Relaxed structures: Cu3SbTe4

Films of Cu3SbTe4 were cut with (010) or (110) faces. Each has the bulk's composition, and bare surfaces. Indices refer to the conventional cell of the ordered crystal (Pmn21). The in-plane lattice was held at the bulk's, and all atoms relaxed.

Cu3SbTe4 (Pmn21), relaxed in r2SCAN+D3(BJ)-ATM:
{"group": "Pmn2_1", "cell": {"a": 8.523, "b": 7.317, "c": 7.035}, "sites": [["Cu", "2a", 0, 0.1672, 0.9986], ["Cu", "4b", 0.2496, 0.6694, 0.0009], ["Sb", "2a", 0, 0.8317, 0.5004], ["Te", "2a", 0, 0.1933, 0.6376], ["Te", "2a", 0, 0.8339, 0.0961], ["Te", "4b", 0.2281, 0.3476, 0.1398]]}

The (010) surface of Cu3SbTe4 (Pmn21), 14.6 Å film, relaxed in r2SCAN:
32
Lattice="7.0704 0 0 0 8.5661 0 0 0 25.1588" pbc="T T F"
Sb 0.083 4.283 6.207
Te 4.464 0 6.356
Te 4.407 4.283 6.715
Cu 6.809 0 7.122
Cu 3.586 2.014 7.604
Cu 3.586 6.552 7.604
Te 1.001 2.091 7.789
Te 1.001 6.475 7.789
Te 4.498 2.289 9.983
Te 4.498 6.277 9.983
Cu 7.057 2.13 10.146
Cu 7.057 6.436 10.146
Te 0.96 4.283 11.142
Cu 3.538 4.283 11.3
Te 0.682 0 11.392
Sb 3.534 0 11.37
Te 4.217 4.283 13.767
Sb 7.069 4.283 13.788
Cu 0.003 0 13.858
Te 4.495 0 14.017
Cu 3.522 2.153 15.012
Cu 3.522 6.413 15.012
Te 0.963 1.994 15.176
Te 0.963 6.572 15.176
Te 4.536 2.192 17.37
Te 4.536 6.374 17.37
Cu 0.051 2.269 17.555
Cu 0.051 6.297 17.555
Cu 3.274 4.283 18.037
Te 0.871 0 18.444
Te 0.928 4.283 18.802
Sb 3.618 0 18.952

The (010) surface of Cu3SbTe4 (Pmn21), 14.6 Å film, relaxed in PBEsol:
32
Lattice="7.009 0 0 0 8.4897 0 0 0 25.1588" pbc="T T F"
Te 4.439 0 6.349
Sb 0.104 4.245 6.292
Te 4.395 4.245 6.929
Cu 6.748 0 7.178
Cu 3.543 1.947 7.633
Cu 3.543 6.542 7.633
Te 1.008 2.053 7.858
Te 1.008 6.436 7.858
Te 4.458 2.29 9.98
Te 4.458 6.2 9.98
Cu 6.982 2.102 10.179
Cu 6.982 6.388 10.179
Te 0.952 4.245 11.12
Cu 3.494 4.245 11.292
Te 0.647 0 11.426
Sb 3.506 0 11.388
Te 4.151 4.245 13.732
Sb 0.001 4.245 13.771
Cu 6.999 0 13.867
Te 4.457 0 14.039
Cu 3.478 2.143 14.979
Cu 3.478 6.346 14.979
Te 0.953 1.955 15.179
Te 0.953 6.534 15.179
Te 4.513 2.192 17.3
Te 4.513 6.298 17.3
Cu 0.039 2.298 17.526
Cu 0.039 6.192 17.526
Cu 3.244 4.245 17.981
Te 0.89 0 18.23
Te 0.935 4.245 18.809
Sb 3.608 0 18.867

The (010) surface of Cu3SbTe4 (Pmn21), 14.6 Å film, relaxed in r2SCAN+D3(BJ)-ATM:
32
Lattice="7.0376 0 0 0 8.5245 0 0 0 25.1588" pbc="T T F"
Sb 0.091 4.262 6.229
Te 4.441 0 6.351
Te 4.387 4.262 6.743
Cu 6.77 0 7.149
Cu 3.571 1.994 7.624
Cu 3.571 6.53 7.624
Te 1 2.078 7.815
Te 1 6.447 7.815
Te 4.477 2.277 9.995
Te 4.477 6.247 9.995
Cu 7.022 2.118 10.161
Cu 7.022 6.407 10.161
Te 0.957 4.262 11.143
Cu 3.52 4.262 11.304
Te 0.676 0 11.401
Sb 3.517 0 11.379
Te 4.195 4.262 13.758
Sb 7.036 4.262 13.779
Cu 0.001 0 13.855
Te 4.476 0 14.016
Cu 3.503 2.145 14.998
Cu 3.503 6.38 14.998
Te 0.959 1.985 15.164
Te 0.959 6.54 15.164
Te 4.518 2.185 17.344
Te 4.518 6.34 17.344
Cu 0.052 2.268 17.535
Cu 0.052 6.256 17.535
Cu 3.251 4.262 18.009
Te 0.868 0 18.416
Te 0.922 4.262 18.808
Sb 3.61 0 18.93

The (110) surface of Cu3SbTe4 (Pmn21), 11.1 Å film, relaxed in r2SCAN:
32
Lattice="11.2915 0 0 0 7.0704 0 0 0 23.183" pbc="T T F"
Sb 4.058 3.621 6.347
Te 4.029 0.82 6.478
Te 1.46 4.472 6.947
Cu 2.018 6.838 7.527
Te 7.974 0.946 7.822
Cu 5.644 0.055 8.293
Cu 7.756 3.291 8.526
Te 5.584 4.559 8.556
Te 0.561 1.024 9.14
Cu 0.752 3.586 9.241
Cu 9.501 0.067 9.637
Te 9.674 4.573 9.558
Te 4.992 1.002 10.571
Cu 4.693 3.535 10.717
Sb 2.337 0.022 11.131
Te 2.286 4.21 11.171
Te 8.8 0.674 12.012
Sb 8.75 3.557 12.052
Cu 6.394 0 12.466
Te 6.094 4.537 12.612
Cu 1.585 3.602 13.546
Te 1.412 1.038 13.625
Cu 10.334 0.05 13.942
Te 10.526 4.559 14.043
Te 5.502 1.024 14.627
Cu 3.33 6.827 14.657
Cu 5.442 3.59 14.89
Te 3.112 4.481 15.361
Cu 9.068 3.303 15.656
Te 9.626 0.937 16.236
Te 7.057 4.355 16.705
Sb 7.028 0.086 16.836

The (110) surface of Cu3SbTe4 (Pmn21), 11.1 Å film, relaxed in PBEsol:
32
Lattice="11.185 0 0 0 7.009 0 0 0 23.183" pbc="T T F"
Sb 4.043 3.615 6.385
Te 4.009 0.815 6.457
Te 1.451 4.453 6.983
Cu 2.064 6.782 7.583
Te 7.862 0.946 7.957
Cu 5.539 0.035 8.293
Cu 7.681 3.292 8.608
Te 5.521 4.53 8.622
Te 0.596 1.008 9.171
Cu 0.762 3.54 9.236
Te 9.63 4.546 9.539
Cu 9.467 0.064 9.669
Te 4.992 0.994 10.558
Cu 4.634 3.489 10.744
Sb 2.35 0.011 11.178
Te 2.248 4.13 11.173
Te 8.734 0.625 12.01
Sb 8.632 3.516 12.005
Cu 6.348 6.993 12.439
Te 5.99 4.498 12.625
Cu 1.515 3.569 13.514
Te 1.352 1.042 13.644
Cu 10.22 0.036 13.947
Te 10.385 4.512 14.011
Te 5.461 1.025 14.561
Cu 3.301 6.797 14.575
Cu 5.443 3.54 14.89
Te 3.12 4.451 15.226
Cu 8.918 3.277 15.6
Te 9.531 0.949 16.2
Te 6.972 4.32 16.726
Sb 6.939 0.111 16.798

The (110) surface of Cu3SbTe4 (Pmn21), 11.1 Å film, relaxed in r2SCAN+D3(BJ)-ATM:
32
Lattice="11.233 0 0 0 7.0376 0 0 0 23.183" pbc="T T F"
Sb 4.031 3.61 6.366
Te 4.011 0.812 6.496
Te 1.432 4.446 6.967
Cu 2.003 6.804 7.547
Te 7.95 0.933 7.787
Cu 5.628 0.055 8.307
Cu 7.717 3.258 8.535
Te 5.56 4.538 8.571
Te 0.547 1.027 9.147
Cu 0.743 3.574 9.265
Cu 9.439 0.071 9.634
Te 9.613 4.555 9.571
Te 4.968 1 10.575
Cu 4.669 3.519 10.721
Sb 2.325 0.025 11.123
Te 2.276 4.193 11.18
Te 8.753 0.674 12.003
Sb 8.704 3.544 12.06
Cu 6.36 0 12.462
Te 6.06 4.519 12.608
Cu 1.59 3.59 13.549
Te 1.416 1.037 13.612
Cu 10.286 0.055 13.918
Te 10.482 4.545 14.036
Te 5.469 1.02 14.612
Cu 3.311 6.777 14.648
Cu 5.401 3.574 14.876
Te 3.079 4.452 15.396
Cu 9.026 3.286 15.636
Te 9.597 0.928 16.216
Te 7.018 4.331 16.687
Sb 6.997 0.091 16.817
